Relaxed structures from a DFT study of the etch step (*CH2)(*O)2SiF + HF(g) + NH3(g) → (*O)2SiF2 + *CH3 + NH3(g) (HF breaking the Si-C back bond, with NH3 as the proton's relay; CH2 in place of one of the site's O neighbours) on α-cristobalite SiO2(101) with 4.9 single silanols per nm²

They can include metastable forms and reference structures, such as a clean host or a free molecule. Learned potentials proposed many of the starting structures, and made any amorphous part.

A slab (CF2H21NO62Si32), relaxed in r2SCAN+rVV10 with the first 40 atoms held:
119
Lattice="12.8567 0 0 -2.0524 12.6918 0 0 0 25" pbc="T T F"
H 7.08 2.814 6
H 3.353 5.987 6
H -0.375 9.16 6
H 8.755 12.333 6
H 1.73 0.184 6.474
H 10.859 3.357 6.474
H 7.132 6.53 6.474
H 3.405 9.703 6.474
O 5.86 1.102 7.332
O 2.133 4.275 7.332
O 11.262 7.448 7.332
O 7.535 10.621 7.332
Si 6.589 2.542 7.355
Si 2.862 5.715 7.355
Si -0.866 8.888 7.355
Si 8.264 12.061 7.355
Si 2.254 0.295 7.843
O 9.267 0.518 7.774
Si 11.383 3.467 7.843
O 5.539 3.691 7.774
Si 7.656 6.64 7.843
O 1.812 6.864 7.774
Si 3.929 9.813 7.843
O 10.941 10.037 7.774
O 0 2.816 7.898
O 9.129 5.989 7.898
O 5.402 9.162 7.898
O 1.675 12.335 7.898
Si 5.232 0.017 8.345
O 2.383 1.84 8.29
Si 1.505 3.19 8.345
O 11.512 5.013 8.29
Si 10.634 6.363 8.345
O 7.785 8.186 8.29
Si 6.907 9.536 8.345
O 4.058 11.358 8.29
O 7.806 2.577 8.414
O 4.078 5.75 8.414
O 0.351 8.923 8.414
O 9.481 12.096 8.414
Si 10.775 11.238 8.849
Si 9.102 1.715 8.857
O 10.407 2.671 8.862
Si 5.378 4.889 8.852
O 6.677 5.85 8.864
Si 1.651 8.067 8.859
O 2.956 9.019 8.863
O -0.774 12.188 8.865
O 5.262 0.642 9.828
O 1.559 3.865 9.809
O 10.669 7.028 9.813
O 6.9 10.165 9.833
O 5.203 4.282 10.342
O 10.525 10.669 10.339
O 8.903 1.141 10.36
O 1.474 7.528 10.375
O 0.178 2.171 11.208
O 9.121 5.447 11.208
Si 9.981 6.816 11.249
O 1.714 11.668 11.216
Si 4.555 0.387 11.25
Si 0.913 3.61 11.258
O 5.495 8.512 11.317
Si 6.252 9.943 11.289
O 3.546 1.611 11.549
O -0.132 4.794 11.597
O 9.007 8.056 11.585
O 5.229 11.145 11.631
Si 9.464 1.425 11.863
Si 5.684 4.477 11.876
Si 1.921 7.733 11.923
Si 11.064 10.866 11.852
O 10.945 0.789 12.028
O -0.348 10.174 11.992
O 9.63 3.027 12.089
O 7.171 3.894 12.128
O 5.76 6.048 12.234
O 3.393 7.116 12.181
O -1.606 12.429 12.219
Si 12.489 1.126 12.322
Si 8.713 4.336 12.316
O 5.696 0.404 12.401
O 2.073 3.637 12.388
O 11.134 6.767 12.382
Si 4.954 7.432 12.402
O 2.021 9.287 12.354
O 7.426 10.008 12.402
Si 1.154 10.658 12.363
Si 3.356 2.705 12.729
Si -0.394 5.914 12.739
O 4.657 3.666 12.832
O 0.866 6.918 12.846
Si 8.75 9.15 12.75
Si 4.96 12.245 12.79
O 10.015 10.148 12.859
C 8.403 0.674 13.178
O 1.256 11.477 13.749
H 9.087 0.14 13.846
H 7.966 1.488 13.769
O -0.176 1.795 13.799
O 8.954 4.946 13.809
O 5.2 8.013 13.909
O 3.005 1.93 14.116
H 9.873 4.942 14.112
O -0.762 5.179 14.147
F 4.615 11.434 14.124
H 3.249 0.992 14.158
H 0.723 1.746 14.156
H 6.128 8.138 14.158
O 8.376 8.409 14.154
H -0.378 4.308 14.302
H 8.834 7.59 14.369
H 1.218 10.938 14.589
H 4.019 8.88 15.263
F 1.28 9.982 15.789
H 2.324 9.711 15.893
N 3.638 9.443 16.024
H 4.143 10.322 16.008
H 3.838 8.973 16.898

A slab (CF2H21NO62Si32), relaxed in r2SCAN+rVV10 with the first 40 atoms held:
119
Lattice="12.8567 0 0 -2.0524 12.6918 0 0 0 25" pbc="T T F"
H 7.08 2.814 6
H 3.353 5.987 6
H -0.375 9.16 6
H 8.755 12.333 6
H 1.73 0.184 6.474
H 10.859 3.357 6.474
H 7.132 6.53 6.474
H 3.405 9.703 6.474
O 5.86 1.102 7.332
O 2.133 4.275 7.332
O 11.262 7.448 7.332
O 7.535 10.621 7.332
Si 6.589 2.542 7.355
Si 2.862 5.715 7.355
Si -0.866 8.888 7.355
Si 8.264 12.061 7.355
Si 2.254 0.295 7.843
O 9.267 0.518 7.774
Si 11.383 3.467 7.843
O 5.539 3.691 7.774
Si 7.656 6.64 7.843
O 1.812 6.864 7.774
Si 3.929 9.813 7.843
O 10.941 10.037 7.774
O 0 2.816 7.898
O 9.129 5.989 7.898
O 5.402 9.162 7.898
O 1.675 12.335 7.898
Si 5.232 0.017 8.345
O 2.383 1.84 8.29
Si 1.505 3.19 8.345
O 11.512 5.013 8.29
Si 10.634 6.363 8.345
O 7.785 8.186 8.29
Si 6.907 9.536 8.345
O 4.058 11.358 8.29
O 7.806 2.577 8.414
O 4.078 5.75 8.414
O 0.351 8.923 8.414
O 9.481 12.096 8.414
Si 10.775 11.239 8.848
Si 9.098 1.715 8.853
O 10.407 2.666 8.864
Si 5.379 4.89 8.852
O 6.679 5.85 8.863
Si 1.651 8.067 8.86
O 2.956 9.019 8.863
O -0.774 12.189 8.867
O 5.277 0.649 9.823
O 1.564 3.828 9.828
O 10.682 7.029 9.812
O 6.906 10.165 9.834
O 8.856 1.135 10.345
O 5.216 4.29 10.345
O 10.528 10.677 10.342
O 1.463 7.53 10.374
Si 4.586 0.364 11.246
O 9.196 5.389 11.195
O 1.772 11.63 11.186
O 0.183 2.151 11.266
Si 0.951 3.573 11.295
Si 10.015 6.781 11.252
O 5.541 8.47 11.303
Si 6.279 9.907 11.295
O 3.558 1.568 11.562
O -0.08 4.766 11.642
O 9.014 7.993 11.607
O 5.24 11.089 11.666
Si 9.468 1.374 11.832
O 10.942 0.703 11.887
Si 5.722 4.477 11.873
Si 1.95 7.718 11.913
Si 11.07 10.838 11.855
O -0.33 10.163 11.971
O 9.658 2.967 12.101
O 7.21 3.881 12.101
O 3.421 7.092 12.116
Si 12.448 1.075 12.314
Si 8.758 4.292 12.306
O 5.793 6.036 12.266
Si 1.174 10.639 12.329
O -1.613 12.392 12.283
O 5.732 0.386 12.39
O 2.116 3.575 12.42
O 11.175 6.749 12.378
Si 4.971 7.421 12.41
O 2.038 9.272 12.355
O 7.463 9.976 12.397
Si 3.425 2.671 12.745
O 4.708 3.649 12.826
Si -0.353 5.907 12.757
Si 8.77 9.1 12.763
Si 4.98 12.21 12.8
O 0.907 6.91 12.855
O 10.045 10.09 12.859
C 8.447 0.613 13.172
O 1.259 11.523 13.678
H 9.144 0.05 13.803
H 8.047 1.422 13.794
O 12.524 1.746 13.801
O 8.993 4.909 13.797
O 5.134 8.03 13.9
H 3.132 0.919 14.036
H 9.911 4.909 14.105
O 3.261 1.874 14.157
O -0.732 5.203 14.179
H 6.029 8.18 14.225
O 8.417 8.382 14.179
F 4.596 11.46 14.16
H -0.284 4.378 14.392
H 8.806 7.52 14.358
H 0.123 1.248 14.484
H 0.887 11.284 14.56
H 3.314 12.279 15.606
H 4.561 1.005 15.795
F 0.562 11.535 16.119
N 4.721 0.09 16.209
H 1.465 12.078 16.238
H 5.156 0.213 17.114

A slab (CF2H21NO62Si32), relaxed in r2SCAN+rVV10 with the first 40 atoms held:
119
Lattice="12.8567 0 0 -2.0524 12.6918 0 0 0 25" pbc="T T F"
H 7.08 2.814 6
H 3.353 5.987 6
H -0.375 9.16 6
H 8.755 12.333 6
H 1.73 0.184 6.474
H 10.859 3.357 6.474
H 7.132 6.53 6.474
H 3.405 9.703 6.474
O 5.86 1.102 7.332
O 2.133 4.275 7.332
O 11.262 7.448 7.332
O 7.535 10.621 7.332
Si 6.589 2.542 7.355
Si 2.862 5.715 7.355
Si -0.866 8.888 7.355
Si 8.264 12.061 7.355
Si 2.254 0.295 7.843
O 9.267 0.518 7.774
Si 11.383 3.467 7.843
O 5.539 3.691 7.774
Si 7.656 6.64 7.843
O 1.812 6.864 7.774
Si 3.929 9.813 7.843
O 10.941 10.037 7.774
O 0 2.816 7.898
O 9.129 5.989 7.898
O 5.402 9.162 7.898
O 1.675 12.335 7.898
Si 5.232 0.017 8.345
O 2.383 1.84 8.29
Si 1.505 3.19 8.345
O 11.512 5.013 8.29
Si 10.634 6.363 8.345
O 7.785 8.186 8.29
Si 6.907 9.536 8.345
O 4.058 11.358 8.29
O 7.806 2.577 8.414
O 4.078 5.75 8.414
O 0.351 8.923 8.414
O 9.481 12.096 8.414
Si 10.776 11.237 8.848
Si 9.105 1.716 8.857
O 10.407 2.673 8.863
Si 5.378 4.891 8.853
O 6.678 5.85 8.862
Si 1.65 8.064 8.855
O 2.952 9.022 8.863
O -0.774 12.188 8.865
O 5.205 0.627 9.844
O 1.555 3.89 9.792
O 10.676 7.035 9.81
O 6.926 10.167 9.829
O 5.221 4.288 10.346
O 10.529 10.666 10.336
O 8.927 1.143 10.365
O 1.472 7.483 10.352
O 0.237 2.176 11.215
Si 0.924 3.639 11.245
O 9.147 5.458 11.216
Si 4.562 0.43 11.311
Si 9.997 6.832 11.25
O 5.488 8.543 11.311
Si 6.271 9.954 11.283
O 1.726 11.714 11.392
O -0.156 4.793 11.584
O 9.019 8.067 11.589
O 5.269 11.184 11.593
O 3.583 1.664 11.661
Si 11.088 10.859 11.843
Si 9.515 1.434 11.857
Si 5.722 4.52 11.871
Si 1.954 7.695 11.888
O 10.998 0.807 12.024
O -0.337 10.139 11.968
O 9.659 3.035 12.084
O 7.199 3.905 12.129
O 3.424 7.072 12.123
O 5.83 6.094 12.197
O -1.562 12.421 12.2
Si 12.548 1.125 12.323
Si 8.741 4.342 12.317
O 2.058 9.256 12.268
O 5.764 0.456 12.403
O 2.096 3.734 12.35
O 11.152 6.79 12.384
Si 4.968 7.447 12.396
O 7.438 10.016 12.405
Si 1.153 10.59 12.421
Si -0.382 5.922 12.727
Si 3.367 2.827 12.779
O 0.896 6.901 12.83
Si 8.767 9.163 12.753
Si 5.011 12.265 12.761
O 4.693 3.754 12.856
O 10.028 10.166 12.858
C 8.465 0.671 13.182
H 9.157 0.122 13.83
H 8.04 1.488 13.776
O -0.107 1.778 13.804
O 8.99 4.934 13.818
O 5.157 8.016 13.902
O 1.082 11.1 13.938
H 0.807 1.783 14.131
H 9.919 4.952 14.095
O -0.753 5.193 14.142
F 4.655 11.425 14.081
O 2.929 2.217 14.21
H 6.065 8.158 14.193
O 8.422 8.427 14.166
H -0.33 4.346 14.317
H 8.844 7.58 14.342
H 1.654 11.759 14.363
H 3.504 1.575 14.67
F 4.364 0.332 15.339
H 5.271 0.164 15.934
H 4.72 11.761 16.159
H 7.054 0.636 16.556
N 4.322 12.578 16.612
H 4.151 12.374 17.588

A slab (CF2H21NO62Si32), relaxed in r2SCAN+rVV10 with the first 40 atoms held:
119
Lattice="12.8567 0 0 -2.0524 12.6918 0 0 0 25" pbc="T T F"
H 7.08 2.814 6
H 3.353 5.987 6
H -0.375 9.16 6
H 8.755 12.333 6
H 1.73 0.184 6.474
H 10.859 3.357 6.474
H 7.132 6.53 6.474
H 3.405 9.703 6.474
O 5.86 1.102 7.332
O 2.133 4.275 7.332
O 11.262 7.448 7.332
O 7.535 10.621 7.332
Si 6.589 2.542 7.355
Si 2.862 5.715 7.355
Si -0.866 8.888 7.355
Si 8.264 12.061 7.355
Si 2.254 0.295 7.843
O 9.267 0.518 7.774
Si 11.383 3.467 7.843
O 5.539 3.691 7.774
Si 7.656 6.64 7.843
O 1.812 6.864 7.774
Si 3.929 9.813 7.843
O 10.941 10.037 7.774
O 0 2.816 7.898
O 9.129 5.989 7.898
O 5.402 9.162 7.898
O 1.675 12.335 7.898
Si 5.232 0.017 8.345
O 2.383 1.84 8.29
Si 1.505 3.19 8.345
O 11.512 5.013 8.29
Si 10.634 6.363 8.345
O 7.785 8.186 8.29
Si 6.907 9.536 8.345
O 4.058 11.358 8.29
O 7.806 2.577 8.414
O 4.078 5.75 8.414
O 0.351 8.923 8.414
O 9.481 12.096 8.414
Si 1.645 8.065 8.849
Si 9.101 1.715 8.866
O 10.407 2.668 8.863
Si 5.378 4.894 8.858
O 6.68 5.848 8.863
O 2.954 9.014 8.867
Si 10.78 11.239 8.851
O -0.773 12.192 8.863
O 5.245 0.64 9.831
O 1.56 3.862 9.808
O 10.689 7.025 9.809
O 6.931 10.133 9.847
O 1.391 7.501 10.34
O 8.889 1.161 10.377
O 5.195 4.347 10.371
O 10.578 10.677 10.351
O 0.18 2.142 11.187
Si 0.907 3.585 11.249
O 9.172 5.391 11.179
Si 10.002 6.781 11.238
O 1.736 11.621 11.213
Si 4.557 0.356 11.256
O 5.479 8.471 11.296
Si 6.288 9.876 11.301
O 3.536 1.558 11.6
O -0.15 4.754 11.595
O 9.008 8.005 11.563
O 5.27 11.089 11.633
Si 9.432 1.396 11.901
Si 5.669 4.508 11.914
Si 1.906 7.653 11.864
Si 11.071 10.876 11.88
O 10.93 0.786 12.02
O 3.373 7.004 11.989
O 7.162 3.93 12.127
O -0.331 10.208 12.091
O 9.586 2.994 12.189
Si 12.467 1.132 12.324
Si 8.709 4.339 12.325
O 2.054 9.21 12.296
O -1.618 12.436 12.266
O 5.705 0.351 12.395
O 2.069 3.619 12.375
O 5.728 6.055 12.385
O 11.151 6.747 12.374
Si 4.88 7.427 12.388
O 7.429 9.88 12.446
Si 1.208 10.589 12.355
Si 3.347 2.697 12.74
Si -0.396 5.873 12.74
O 4.656 3.641 12.834
O 0.877 6.868 12.836
Si 8.796 9.072 12.767
O 10.009 10.135 12.842
Si 4.962 12.175 12.793
C 8.394 0.594 13.208
H 7.966 1.389 13.83
O -0.207 1.853 13.779
O 8.93 5.045 13.783
O 1.387 11.302 13.813
H 9.072 0.035 13.865
O 4.974 8.08 13.876
H 4.781 9.021 13.958
F 4.457 11.283 14.04
H 9.835 5.014 14.126
O -0.759 5.139 14.148
H 8.679 7.299 14.109
H 0.679 1.791 14.161
O 2.97 1.982 14.155
O 8.688 8.264 14.173
H 2.249 11.188 14.229
H 3.282 1.079 14.285
H -0.451 4.232 14.26
F 6.922 11.464 15.599
H 7.526 8.653 15.781
H 6.801 10.518 15.901
H 5.924 8.535 16.037
N 6.751 9.057 16.302
H 6.914 8.914 17.29

A slab (CF2H18O62Si32), relaxed in r2SCAN+rVV10 with the first 40 atoms held:
115
Lattice="12.8567 0 0 -2.0524 12.6918 0 0 0 25" pbc="T T F"
H 7.08 2.814 6
H 3.353 5.987 6
H -0.375 9.16 6
H 8.755 12.333 6
H 1.73 0.184 6.474
H 10.859 3.357 6.474
H 7.132 6.53 6.474
H 3.405 9.703 6.474
O 5.86 1.102 7.332
O 2.133 4.275 7.332
O 11.262 7.448 7.332
O 7.535 10.621 7.332
Si 6.589 2.542 7.355
Si 2.862 5.715 7.355
Si -0.866 8.888 7.355
Si 8.264 12.061 7.355
Si 2.254 0.295 7.843
O 9.267 0.518 7.774
Si 11.383 3.467 7.843
O 5.539 3.691 7.774
Si 7.656 6.64 7.843
O 1.812 6.864 7.774
Si 3.929 9.813 7.843
O 10.941 10.037 7.774
O 0 2.816 7.898
O 9.129 5.989 7.898
O 5.402 9.162 7.898
O 1.675 12.335 7.898
Si 5.232 0.017 8.345
O 2.383 1.84 8.29
Si 1.505 3.19 8.345
O 11.512 5.013 8.29
Si 10.634 6.363 8.345
O 7.785 8.186 8.29
Si 6.907 9.536 8.345
O 4.058 11.358 8.29
O 7.806 2.577 8.414
O 4.078 5.75 8.414
O 0.351 8.923 8.414
O 9.481 12.096 8.414
O 10.411 2.66 8.845
Si 10.769 11.241 8.849
Si 9.103 1.713 8.865
Si 5.375 4.89 8.855
O 6.677 5.845 8.859
Si 1.648 8.059 8.855
O 2.951 9.019 8.869
O -0.769 12.179 8.865
O 1.626 3.924 9.773
O 10.723 7.06 9.794
O 6.873 10.155 9.841
O 5.252 0.548 9.881
O 5.195 4.29 10.35
O 1.456 7.451 10.343
O 10.448 10.736 10.348
O 8.94 1.175 10.389
O 0.418 2.134 11.149
Si 1.045 3.615 11.232
O 8.974 5.71 11.176
Si 10.028 6.926 11.231
O 5.652 8.272 11.222
O 1.633 11.562 11.227
Si 4.547 0.239 11.298
Si 6.255 9.771 11.276
O -0.083 4.703 11.6
O 9.204 8.256 11.575
O 3.592 1.483 11.659
O 9.836 3.316 11.664
O 5.063 10.794 11.689
Si 9.623 1.698 11.786
O 11.068 0.972 11.936
Si 5.755 4.403 11.868
Si 1.918 7.629 11.886
O -0.486 10.098 11.929
Si 10.989 10.922 11.856
O 7.275 3.873 11.986
O 3.424 7.099 12.098
Si 8.781 4.44 12.155
O -1.543 12.456 12.235
Si 12.614 1.19 12.285
O 2.243 3.681 12.321
O 1.882 9.181 12.303
Si 1.01 10.529 12.322
O 5.75 5.929 12.371
O 11.171 6.7 12.354
Si 4.989 7.345 12.391
O 7.383 9.952 12.412
O 5.649 0.069 12.507
Si 3.436 2.673 12.746
Si -0.378 5.823 12.726
O 4.822 3.493 12.832
O 0.91 6.79 12.84
Si 8.771 9.227 12.788
O 9.928 10.344 12.932
Si 4.435 11.47 12.991
H 7.639 1.461 13.28
C 8.722 1.428 13.354
O -0.06 1.917 13.738
O 9.042 4.872 13.703
H 9.037 0.506 13.829
O 5.171 8.069 13.827
F 3.494 10.494 13.796
O 0.97 11.272 13.777
H 9.021 2.244 14.019
H 9.967 4.888 13.99
H 0.837 1.882 14.107
O -0.779 5.086 14.125
F 5.494 11.785 14.099
O 2.964 2.019 14.166
H -0.447 4.186 14.243
H 6.064 8.123 14.187
O 8.456 8.412 14.157
H 3.228 1.104 14.317
H 8.989 7.647 14.387
H 1.586 10.919 14.423

A slab (CF2H18O62Si32), relaxed in r2SCAN+rVV10 with the first 40 atoms held:
115
Lattice="12.8567 0 0 -2.0524 12.6918 0 0 0 25" pbc="T T F"
H 7.08 2.814 6
H 3.353 5.987 6
H -0.375 9.16 6
H 8.755 12.333 6
H 1.73 0.184 6.474
H 10.859 3.357 6.474
H 7.132 6.53 6.474
H 3.405 9.703 6.474
O 5.86 1.102 7.332
O 2.133 4.275 7.332
O 11.262 7.448 7.332
O 7.535 10.621 7.332
Si 6.589 2.542 7.355
Si 2.862 5.715 7.355
Si -0.866 8.888 7.355
Si 8.264 12.061 7.355
Si 2.254 0.295 7.843
O 9.267 0.518 7.774
Si 11.383 3.467 7.843
O 5.539 3.691 7.774
Si 7.656 6.64 7.843
O 1.812 6.864 7.774
Si 3.929 9.813 7.843
O 10.941 10.037 7.774
O 0 2.816 7.898
O 9.129 5.989 7.898
O 5.402 9.162 7.898
O 1.675 12.335 7.898
Si 5.232 0.017 8.345
O 2.383 1.84 8.29
Si 1.505 3.19 8.345
O 11.512 5.013 8.29
Si 10.634 6.363 8.345
O 7.785 8.186 8.29
Si 6.907 9.536 8.345
O 4.058 11.358 8.29
O 7.806 2.577 8.414
O 4.078 5.75 8.414
O 0.351 8.923 8.414
O 9.481 12.096 8.414
O 10.411 2.662 8.846
Si 10.771 11.241 8.847
Si 9.104 1.714 8.859
Si 5.374 4.89 8.85
O 6.674 5.849 8.861
Si 1.645 8.056 8.85
O 2.948 9.019 8.87
O -0.769 12.18 8.864
O 1.634 3.937 9.766
O 10.709 7.047 9.802
O 5.243 0.545 9.886
O 6.899 10.135 9.856
O 5.188 4.281 10.337
O 1.429 7.42 10.32
O 10.471 10.727 10.345
O 8.946 1.159 10.373
O 0.458 2.128 11.124
Si 1.047 3.624 11.221
O 8.984 5.689 11.212
O 1.603 11.599 11.242
Si 4.52 0.276 11.302
Si 10.033 6.91 11.253
O 5.458 8.502 11.344
Si 6.305 9.88 11.331
O -0.102 4.687 11.587
O 9.227 8.248 11.606
O 3.612 1.556 11.655
O 9.816 3.284 11.688
Si 9.65 1.662 11.763
Si 5.759 4.461 11.843
O 5.357 11.134 11.755
O 11.11 0.96 11.876
Si 1.894 7.593 11.859
Si 11.017 10.919 11.85
O 7.254 3.876 11.984
O -0.471 10.074 11.953
O 3.392 7.038 12.065
Si 8.768 4.415 12.181
O 5.799 6.024 12.235
O 1.882 9.154 12.248
O -1.497 12.455 12.21
Si 12.647 1.182 12.251
O 2.225 3.716 12.327
Si 1.033 10.514 12.308
O 11.178 6.671 12.365
Si 4.936 7.373 12.395
O 5.582 0.089 12.539
O 7.428 9.878 12.478
Si 3.445 2.744 12.747
Si -0.381 5.792 12.735
O 4.802 3.611 12.84
O 0.9 6.775 12.837
Si 8.846 9.207 12.85
O 9.964 10.368 12.937
Si 4.476 11.574 13.011
C 8.782 1.28 13.317
H 7.708 1.456 13.295
F 3.706 10.29 13.533
H 9 0.269 13.642
O -0.048 1.907 13.709
O 8.971 4.794 13.744
O 1.115 11.262 13.757
O 5.192 7.849 13.927
H 9.868 4.983 14.049
H 0.845 1.88 14.085
H 9.197 1.95 14.076
O -0.737 5.047 14.135
O 2.993 2.091 14.173
H -0.467 4.122 14.209
H 4.701 8.617 14.232
O 8.79 8.457 14.274
F 5.216 11.95 14.343
H 3.387 1.244 14.404
H 8.023 7.912 14.471
H 0.956 10.724 14.536

A slab (CF2H18O62Si32), relaxed in r2SCAN+rVV10 with the first 40 atoms held:
115
Lattice="12.8567 0 0 -2.0524 12.6918 0 0 0 25" pbc="T T F"
H 7.08 2.814 6
H 3.353 5.987 6
H -0.375 9.16 6
H 8.755 12.333 6
H 1.73 0.184 6.474
H 10.859 3.357 6.474
H 7.132 6.53 6.474
H 3.405 9.703 6.474
O 5.86 1.102 7.332
O 2.133 4.275 7.332
O 11.262 7.448 7.332
O 7.535 10.621 7.332
Si 6.589 2.542 7.355
Si 2.862 5.715 7.355
Si -0.866 8.888 7.355
Si 8.264 12.061 7.355
Si 2.254 0.295 7.843
O 9.267 0.518 7.774
Si 11.383 3.467 7.843
O 5.539 3.691 7.774
Si 7.656 6.64 7.843
O 1.812 6.864 7.774
Si 3.929 9.813 7.843
O 10.941 10.037 7.774
O 0 2.816 7.898
O 9.129 5.989 7.898
O 5.402 9.162 7.898
O 1.675 12.335 7.898
Si 5.232 0.017 8.345
O 2.383 1.84 8.29
Si 1.505 3.19 8.345
O 11.512 5.013 8.29
Si 10.634 6.363 8.345
O 7.785 8.186 8.29
Si 6.907 9.536 8.345
O 4.058 11.358 8.29
O 7.806 2.577 8.414
O 4.078 5.75 8.414
O 0.351 8.923 8.414
O 9.481 12.096 8.414
O 10.411 2.663 8.847
Si 5.374 4.89 8.85
Si 1.645 8.056 8.85
Si 10.771 11.241 8.847
Si 9.104 1.714 8.859
O 6.674 5.849 8.861
O 2.948 9.019 8.87
O -0.769 12.18 8.864
O 1.634 3.938 9.766
O 10.71 7.047 9.802
O 5.242 0.545 9.885
O 6.899 10.135 9.857
O 5.191 4.28 10.336
O 1.429 7.416 10.318
O 10.472 10.724 10.344
O 8.945 1.158 10.372
O 0.47 2.123 11.124
Si 1.051 3.622 11.221
O 8.994 5.677 11.208
O 1.602 11.6 11.24
Si 4.519 0.277 11.302
Si 10.037 6.903 11.253
O 5.453 8.51 11.347
Si 6.308 9.883 11.334
O -0.101 4.682 11.59
O 9.225 8.237 11.609
O 3.616 1.559 11.658
O 9.817 3.273 11.703
Si 9.657 1.65 11.761
Si 5.762 4.463 11.842
Si 11.02 10.913 11.848
O 5.37 11.145 11.765
O 11.119 0.952 11.857
Si 1.897 7.591 11.855
O 7.256 3.875 11.986
O -0.469 10.067 11.952
O 3.394 7.034 12.06
Si 12.654 1.175 12.246
Si 8.771 4.409 12.186
O 5.804 6.028 12.229
O 1.887 9.153 12.239
O -1.492 12.447 12.209
O 2.227 3.717 12.328
Si 1.035 10.511 12.303
O 11.182 6.669 12.365
Si 4.936 7.374 12.394
O 5.579 0.086 12.539
O 7.432 9.873 12.479
Si 3.449 2.747 12.749
Si -0.377 5.79 12.736
O 4.803 3.618 12.841
O 0.903 6.774 12.835
Si 8.849 9.2 12.851
O 9.968 10.36 12.936
Si 4.476 11.575 13.015
C 8.804 1.243 13.316
H 7.735 1.444 13.316
F 3.715 10.281 13.524
H 9.005 0.218 13.607
O -0.052 1.897 13.706
O 8.971 4.797 13.746
O 1.117 11.258 13.754
O 5.187 7.844 13.928
H 0.839 1.871 14.087
H 9.248 1.879 14.087
O -0.733 5.048 14.138
H 9.869 4.978 14.053
O 2.997 2.098 14.177
H -0.463 4.124 14.213
H 4.701 8.615 14.23
O 8.796 8.454 14.278
H 3.406 1.262 14.421
F 5.194 11.958 14.357
H 8.037 7.897 14.472
H 0.9 10.733 14.528

A slab (CF2H18O62Si32), relaxed in r2SCAN+rVV10 with the first 40 atoms held:
115
Lattice="12.8567 0 0 -2.0524 12.6918 0 0 0 25" pbc="T T F"
H 7.08 2.814 6
H 3.353 5.987 6
H -0.375 9.16 6
H 8.755 12.333 6
H 1.73 0.184 6.474
H 10.859 3.357 6.474
H 7.132 6.53 6.474
H 3.405 9.703 6.474
O 5.86 1.102 7.332
O 2.133 4.275 7.332
O 11.262 7.448 7.332
O 7.535 10.621 7.332
Si 6.589 2.542 7.355
Si 2.862 5.715 7.355
Si -0.866 8.888 7.355
Si 8.264 12.061 7.355
Si 2.254 0.295 7.843
O 9.267 0.518 7.774
Si 11.383 3.467 7.843
O 5.539 3.691 7.774
Si 7.656 6.64 7.843
O 1.812 6.864 7.774
Si 3.929 9.813 7.843
O 10.941 10.037 7.774
O 0 2.816 7.898
O 9.129 5.989 7.898
O 5.402 9.162 7.898
O 1.675 12.335 7.898
Si 5.232 0.017 8.345
O 2.383 1.84 8.29
Si 1.505 3.19 8.345
O 11.512 5.013 8.29
Si 10.634 6.363 8.345
O 7.785 8.186 8.29
Si 6.907 9.536 8.345
O 4.058 11.358 8.29
O 7.806 2.577 8.414
O 4.078 5.75 8.414
O 0.351 8.923 8.414
O 9.481 12.096 8.414
O 10.411 2.659 8.845
Si 10.769 11.241 8.849
Si 9.102 1.712 8.864
Si 5.375 4.89 8.855
O 6.677 5.845 8.859
Si 1.648 8.058 8.855
O 2.951 9.019 8.869
O -0.769 12.179 8.865
O 1.628 3.929 9.77
O 10.722 7.058 9.796
O 6.875 10.156 9.841
O 5.249 0.549 9.882
O 5.197 4.289 10.349
O 1.456 7.446 10.341
O 10.449 10.735 10.347
O 8.938 1.171 10.386
O 0.434 2.132 11.146
Si 1.049 3.619 11.229
O 8.978 5.707 11.183
Si 10.03 6.924 11.234
O 5.645 8.285 11.227
O 1.637 11.566 11.238
Si 4.547 0.246 11.302
Si 6.259 9.78 11.279
O -0.085 4.7 11.598
O 9.208 8.255 11.581
O 3.594 1.491 11.666
O 9.837 3.31 11.66
O 5.079 10.814 11.695
Si 9.634 1.691 11.778
O 11.081 0.969 11.913
Si 5.76 4.406 11.866
Si 1.921 7.624 11.883
O -0.481 10.095 11.924
Si 10.996 10.92 11.853
O 7.277 3.87 11.987
O 3.426 7.092 12.096
Si 8.784 4.433 12.157
O -1.532 12.454 12.231
Si 12.623 1.188 12.276
O 2.246 3.692 12.319
O 1.888 9.177 12.295
Si 1.014 10.524 12.325
O 5.76 5.935 12.361
O 11.174 6.699 12.356
Si 4.99 7.347 12.39
O 7.389 9.953 12.415
O 5.651 0.08 12.51
Si 3.438 2.684 12.748
Si -0.376 5.82 12.726
O 4.824 3.504 12.835
O 0.913 6.787 12.838
Si 8.777 9.229 12.792
O 9.936 10.346 12.932
Si 4.437 11.482 12.994
H 7.675 1.48 13.314
C 8.759 1.408 13.357
O -0.062 1.914 13.731
O 9.044 4.855 13.707
H 9.054 0.465 13.802
O 5.168 8.063 13.831
F 3.495 10.494 13.784
O 0.964 11.25 13.787
H 9.105 2.197 14.031
H 9.969 4.882 13.992
H 0.833 1.881 14.104
O -0.773 5.082 14.125
F 5.48 11.795 14.118
O 2.958 2.043 14.171
H -0.443 4.182 14.242
H 6.061 8.119 14.191
O 8.46 8.422 14.164
H 3.247 1.142 14.352
H 9.011 7.676 14.415
H 1.602 10.913 14.42
